Relaxed crystal structures

Ba2ZnGa (P21/m), relaxed in r2SCAN:
{"group": "P2_1/m", "cell": {"a": 6.114, "b": 4.644, "c": 9.793, "beta": 97.8}, "sites": [["Ba", "2e", 0.2246, 0.25, 0.4202], ["Ba", "2e", 0.73, 0.25, 0.9293], ["Zn", "2e", 0.6924, 0.25, 0.2726], ["Ga", "2e", 0.1927, 0.25, 0.7682]]}

Sr2HgGa (Fm-3m), relaxed in r2SCAN:
{"group": "Fm-3m", "cell": {"a": 7.856}, "sites": [["Sr", "8c", 0.25, 0.25, 0.25], ["Hg", "4a", 0, 0, 0], ["Ga", "4b", 0.5, 0.5, 0.5]]}

Ba2CdIn (Fm-3m), relaxed in r2SCAN:
{"group": "Fm-3m", "cell": {"a": 8.497}, "sites": [["Ba", "8c", 0.25, 0.25, 0.25], ["Cd", "4a", 0, 0, 0], ["In", "4b", 0.5, 0.5, 0.5]]}

Ca2HgGa (Fm-3m), relaxed in r2SCAN:
{"group": "Fm-3m", "cell": {"a": 7.416}, "sites": [["Ca", "8c", 0.25, 0.25, 0.25], ["Hg", "4a", 0, 0, 0], ["Ga", "4b", 0.5, 0.5, 0.5]]}

Ca2ZnGa (Fm-3m), relaxed in r2SCAN:
{"group": "Fm-3m", "cell": {"a": 7.297}, "sites": [["Ca", "8c", 0.25, 0.25, 0.25], ["Zn", "4a", 0, 0, 0], ["Ga", "4b", 0.5, 0.5, 0.5]]}

Ca2ZnGa (P21/m), relaxed in r2SCAN:
{"group": "P2_1/m", "cell": {"a": 5.966, "b": 4.488, "c": 8.351, "beta": 112.11}, "sites": [["Ca", "2e", 0.2161, 0.25, 0.4304], ["Ca", "2e", 0.7179, 0.25, 0.9254], ["Zn", "2e", 0.6631, 0.25, 0.2769], ["Ga", "2e", 0.1533, 0.25, 0.7845]]}

Ca2HgAl (Fm-3m), relaxed in r2SCAN:
{"group": "Fm-3m", "cell": {"a": 7.494}, "sites": [["Ca", "8c", 0.25, 0.25, 0.25], ["Hg", "4a", 0, 0, 0], ["Al", "4b", 0.5, 0.5, 0.5]]}

Ca2HgGa (P21/m), relaxed in r2SCAN:
{"group": "P2_1/m", "cell": {"a": 6.067, "b": 4.732, "c": 8.252, "beta": 115.32}, "sites": [["Ca", "2e", 0.2167, 0.25, 0.4289], ["Ca", "2e", 0.7209, 0.25, 0.9261], ["Hg", "2e", 0.6418, 0.25, 0.2831], ["Ga", "2e", 0.1399, 0.25, 0.7893]]}

Ca2ZnGa (Pmc21), relaxed in r2SCAN:
{"group": "Pmc2_1", "cell": {"a": 4.434, "b": 5.868, "c": 8.093}, "sites": [["Ca", "2a", 0, 0.8695, 0.18], ["Ca", "2b", 0.5, 0.6372, 0.8242], ["Zn", "2a", 0, 0.3513, 0.0238], ["Ga", "2b", 0.5, 0.1481, 0.9735]]}

Ca2HgGa (Pmc21), relaxed in revTPSS:
{"group": "Pmc2_1", "cell": {"a": 4.785, "b": 6.095, "c": 7.295}, "sites": [["Ca", "2a", 0, 0.8888, 0.18], ["Ca", "2b", 0.5, 0.6123, 0.8285], ["Hg", "2a", 0, 0.3821, 0.0407], ["Ga", "2b", 0.5, 0.1059, 0.9663]]}

Ca2ZnAl (Pmc21), relaxed in r2SCAN:
{"group": "Pmc2_1", "cell": {"a": 4.491, "b": 5.965, "c": 8.218}, "sites": [["Ca", "2a", 0, 0.8632, 0.18], ["Ca", "2b", 0.5, 0.6342, 0.8255], ["Zn", "2a", 0, 0.346, 0.0247], ["Al", "2b", 0.5, 0.1485, 0.9758]]}
